Relaxed point defects in GaVO4 (I-4)

Each is one defect in a periodic cell, named by the atoms that it adds and removes. Nearby atoms may have rearranged, and its site needn't be the most stable one. Unless it was free, the lattice is the bulk crystal's, which may come from another functional.

Zr in place of one Ga atom (Ga7O32V8Zr, charge +1), loosely relaxed in r2SCAN:
48
Lattice="-10.758 0 0 0 -10.758 0 -5.379 -5.379 8.0327" pbc="T T T"
Ga -5.372 -10.754 0.021
Ga -5.379 -5.379 0
O -4.798 -9.367 1.045
O -5.926 -6.785 1.03
O -4.832 -3.98 1.04
O -5.957 -1.397 1.023
O -10.094 -9.265 1.107
O -11.332 -6.747 1.07
O -10.199 -4.04 1.09
O -11.412 -1.503 1.084
V -5.369 -8.067 2.009
V -5.393 -2.688 2.003
V -10.736 -7.969 2.087
V -10.788 -2.794 2.081
O -12.016 -8.626 2.997
O -6.676 -8.621 2.969
O -4.081 -7.504 2.992
O -12.074 -3.345 3.04
O -6.689 -3.247 2.975
O -9.515 -2.137 3
O -4.097 -2.129 2.977
O -9.461 -7.403 3.055
Ga -8.073 -13.423 4.002
Ga -2.72 -13.443 4.025
Ga -8.047 -8.066 4.026
Ga -2.692 -8.094 4.008
O -8.633 -9.458 5.041
O -12.78 -6.68 4.975
O -7.51 -6.637 5.04
O -13.999 -4.127 5.028
O -8.727 -4.076 4.978
O -12.889 -12.063 5.055
O -7.518 -12.053 5.061
O -14.006 -9.469 5.059
V -13.336 -5.4 5.943
V -8.161 -5.351 5.945
V -13.45 -10.77 6.029
V -8.071 -10.746 6.023
O -14.628 -6.028 6.936
O -12.099 -4.807 6.943
O -6.86 -4.707 6.916
O -14.748 -11.34 6.996
O -9.358 -11.302 6.995
O -12.166 -10.21 7.004
O -6.776 -10.178 6.995
O -9.388 -5.938 6.962
Ga -5.385 -10.765 8.009
Zr -16.133 -5.375 8.029

Zr in place of one Ga atom (Ga7O32V8Zr, charge -1, atomic moments summing to 1.9 μB), loosely relaxed in r2SCAN:
48
Lattice="-10.758 0 0 0 -10.758 0 -5.379 -5.379 8.0327" pbc="T T T"
Zr -10.735 -10.766 0.028
Ga -5.355 -10.721 0.002
Ga -10.734 -5.372 0.001
O -4.784 -9.323 1.045
O -11.338 -6.752 1.041
O -5.947 -6.745 1.03
O -4.815 -3.937 0.984
O -5.963 -1.34 1.039
O -10.12 -4.033 1.084
O -11.421 -1.518 1.087
O -10.102 -9.287 1.168
V -5.404 -8.045 2.013
V -5.379 -2.657 1.989
V -10.768 -7.963 2.115
V -10.747 -2.796 2.108
O -6.737 -8.63 2.928
O -12.084 -8.648 2.997
O -6.664 -3.236 2.975
O -9.487 -2.064 3.033
O -4.06 -2.114 2.953
O -4.154 -7.485 3.05
O -9.519 -7.372 3.14
O -12.015 -3.407 3.109
Ga -8.058 -13.412 4.016
Ga -2.711 -8.055 4.024
Ga -8.068 -8.035 4.044
Ga -2.692 -2.714 4.013
O -12.888 -12.024 4.998
O -12.768 -6.656 4.973
O -7.422 -6.629 5.021
O -8.717 -4.075 4.963
O -7.451 -12.031 5.058
O -14.046 -9.44 5.072
O -8.629 -9.449 5.062
O -14.057 -4.074 5.077
V -13.452 -10.757 6.008
V -8.039 -10.74 6.036
V -13.332 -5.371 5.966
V -8.13 -5.357 5.955
O -14.733 -11.356 6.988
O -9.33 -11.337 7.011
O -12.146 -10.201 6.971
O -6.748 -10.146 7.015
O -14.607 -6.053 6.976
O -9.379 -5.962 6.981
O -12.102 -4.729 6.98
O -6.841 -4.701 6.974
Ga -10.738 -10.742 8.013

Zr in place of one Ga atom (Ga7O32V8Zr, atomic moments summing to 1 μB), loosely relaxed in r2SCAN:
48
Lattice="-10.758 0 0 0 -10.758 0 -5.379 -5.379 8.0327" pbc="T T T"
Ga -5.359 -10.748 0
Ga -5.378 -5.382 0.01
O -4.777 -9.368 1.048
O -11.344 -6.773 1.036
O -5.926 -6.789 1.038
O -4.837 -3.972 1.039
O -11.417 -1.514 1.041
O -5.957 -1.38 1.026
O -10.077 -9.289 1.098
O -10.16 -4.042 1.078
V -5.365 -8.078 2.015
V -5.396 -2.674 2.006
V -10.736 -7.989 2.071
V -10.779 -2.791 2.073
O -12.025 -8.665 2.981
O -6.681 -8.65 2.956
O -4.089 -7.509 3.008
O -9.466 -7.397 3.049
O -6.692 -3.234 2.975
O -9.514 -2.087 3
O -4.097 -2.122 2.98
O -12.062 -3.365 3.056
Ga -8.102 -13.435 4.002
Ga -13.42 -8.07 4.004
Ga -8.052 -8.064 4.012
Ga -2.708 -2.695 4.021
O -12.729 -6.644 4.931
O -8.753 -4.105 4.947
O -12.897 -12.036 5.03
O -8.628 -9.467 5.035
O -7.466 -6.65 5.008
O -7.52 -12.066 5.068
O -13.998 -9.432 5.075
O -14.033 -4.1 5.051
V -13.321 -5.39 5.935
V -8.147 -5.372 5.931
V -13.453 -10.756 6.023
V -8.067 -10.752 6.023
O -14.599 -6.084 6.915
O -6.837 -4.728 6.912
O -14.755 -11.34 6.977
O -9.357 -11.307 7.004
O -12.165 -10.218 7.014
O -6.77 -10.183 6.993
O -9.378 -5.961 6.966
O -12.104 -4.772 6.965
Ga -5.379 -10.765 8.024
Zr -16.102 -5.397 8.003

Zr in place of one Ga atom (Ga7O32V8Zr, charge +1), relaxed in HSE06:
48
Lattice="-10.758 0 0 0 -10.758 0 -5.379 -5.379 8.0327" pbc="T T T"
Ga -5.372 -10.755 0.019
Ga -5.38 -5.378 0
O -5.889 -6.789 1.033
O -4.867 -3.976 1.043
O -5.926 -1.398 1.026
O -4.832 -9.368 1.05
O -10.121 -9.282 1.101
O -11.296 -6.756 1.069
O -10.229 -4.027 1.087
O -11.385 -1.488 1.076
V -5.369 -8.068 2.01
V -5.394 -2.686 2.003
V -10.733 -7.982 2.078
V -10.79 -2.782 2.072
O -12.016 -8.603 2.984
O -6.677 -8.589 2.964
O -4.083 -7.539 2.989
O -12.067 -3.308 3.035
O -6.69 -3.211 2.971
O -9.514 -2.159 2.986
O -4.097 -2.161 2.972
O -9.469 -7.437 3.05
Ga -8.077 -13.42 4.001
Ga -2.721 -13.446 4.027
Ga -8.047 -8.063 4.026
Ga -2.687 -8.093 4.006
O -8.599 -9.46 5.044
O -12.814 -6.675 4.984
O -13.974 -4.128 5.042
O -8.692 -4.084 4.983
O -12.923 -12.06 5.056
O -7.55 -12.052 5.065
O -13.973 -9.467 5.063
O -7.536 -6.637 5.051
V -13.45 -10.768 6.027
V -8.07 -10.745 6.022
V -13.348 -5.405 5.953
V -8.151 -5.349 5.954
O -14.641 -6.006 6.945
O -12.11 -4.842 6.947
O -6.848 -4.738 6.928
O -14.747 -11.303 6.991
O -9.356 -11.266 6.99
O -12.168 -10.244 6.999
O -6.777 -10.211 6.992
O -9.379 -5.906 6.962
Ga -5.384 -10.763 8.012
Zr -16.131 -5.377 8.028

Zr in place of one Ga atom (Ga7O32V8Zr, atomic moments summing to 1 μB), loosely relaxed in HSE06:
48
Lattice="-10.758 0 0 0 -10.758 0 -5.379 -5.379 8.0327" pbc="T T T"
Ga -5.389 -5.372 0.003
Ga -10.722 -5.348 0.003
Ga -5.36 -0.005 0.006
O -4.822 -9.368 1.039
O -11.26 -6.782 1.037
O -5.884 -6.793 1.038
O -10.087 -4.022 1.011
O -0.674 -1.485 0.982
O -5.91 -1.384 1.041
O -10.119 -9.312 1.115
O -4.888 -3.981 1.058
V -5.367 -8.078 2.005
V -5.4 -2.682 2.026
V -10.725 -8.003 2.064
V -10.764 -2.806 2.065
O -6.683 -8.599 2.948
O -9.516 -12.743 3.013
O -12.031 -8.607 2.96
O -4.09 -7.546 2.993
O -6.695 -3.181 2.995
O -4.1 -2.182 2.992
O -9.472 -7.454 3.056
O -12.04 -3.411 3.11
Ga -8.151 -13.377 3.96
Ga -13.43 -8.074 4.003
Ga -8.05 -8.081 4.027
Ga -13.421 -2.716 3.991
O -12.799 -6.623 4.926
O -8.679 -4.102 4.945
O -12.946 -12.034 5.018
O -8.573 -9.484 5.043
O -7.523 -6.651 5.035
O -7.538 -12.095 5.123
O -13.969 -9.429 5.072
O -14.006 -4.087 5.103
V -13.346 -5.388 5.946
V -8.138 -5.348 5.929
V -13.466 -10.768 6.008
V -8.059 -10.771 6.041
O -14.771 -11.33 6.931
O -14.613 -6.044 6.921
O -9.372 -5.902 6.944
O -6.844 -4.733 6.89
O -9.361 -11.27 7.011
O -12.185 -10.272 7.008
O -6.774 -10.241 7.009
O -12.104 -4.835 6.954
Zr -5.376 -5.432 8.024

Zr in place of one Ga atom (Ga7O32V8Zr, charge -1, atomic moments summing to 1.9 μB), loosely relaxed in HSE06:
48
Lattice="-10.758 0 0 0 -10.758 0 -5.379 -5.379 8.0327" pbc="T T T"
Zr -10.775 -10.783 0.046
Ga -10.713 -5.338 0.025
O -4.854 -9.33 1.036
O -5.903 -6.75 1.025
O -10.074 -4.024 1.038
O -4.895 -3.934 1.01
O -11.454 -1.499 1.049
O -11.251 -6.772 1.053
O -5.939 -1.332 1.085
O -10.108 -9.295 1.197
V -5.414 -8.054 1.998
V -5.397 -2.648 2.016
V -10.739 -7.987 2.11
V -10.733 -2.792 2.102
O -6.753 -8.587 2.888
O -9.464 -12.724 2.993
O -12.078 -8.586 2.975
O -4.152 -7.538 3.026
O -6.67 -3.16 2.991
O -4.076 -2.168 2.975
O -9.513 -7.435 3.128
O -12.018 -3.423 3.136
Ga -8.138 -13.406 4.001
Ga -2.717 -8.053 4.016
Ga -13.417 -2.731 3.986
Ga -8.026 -7.991 4.081
O -8.726 -4.059 4.937
O -12.957 -12.029 5.008
O -8.554 -9.456 5.047
O -12.832 -6.629 4.965
O -7.362 -6.638 5.024
O -7.506 -12.038 5.082
O -13.999 -9.431 5.077
O -14.018 -4.072 5.115
V -13.467 -10.764 6.003
V -8.035 -10.744 6.029
V -13.362 -5.372 5.978
V -8.132 -5.342 5.959
O -6.802 -15.451 7.01
O -14.748 -11.327 6.96
O -9.342 -11.269 6.997
O -12.164 -10.259 6.97
O -6.747 -10.224 7.008
O -14.612 -6.009 6.963
O -9.36 -6.005 7.026
O -12.11 -4.819 6.97
Ga -10.748 -10.731 8.015
Ga -10.699 -5.384 8.018
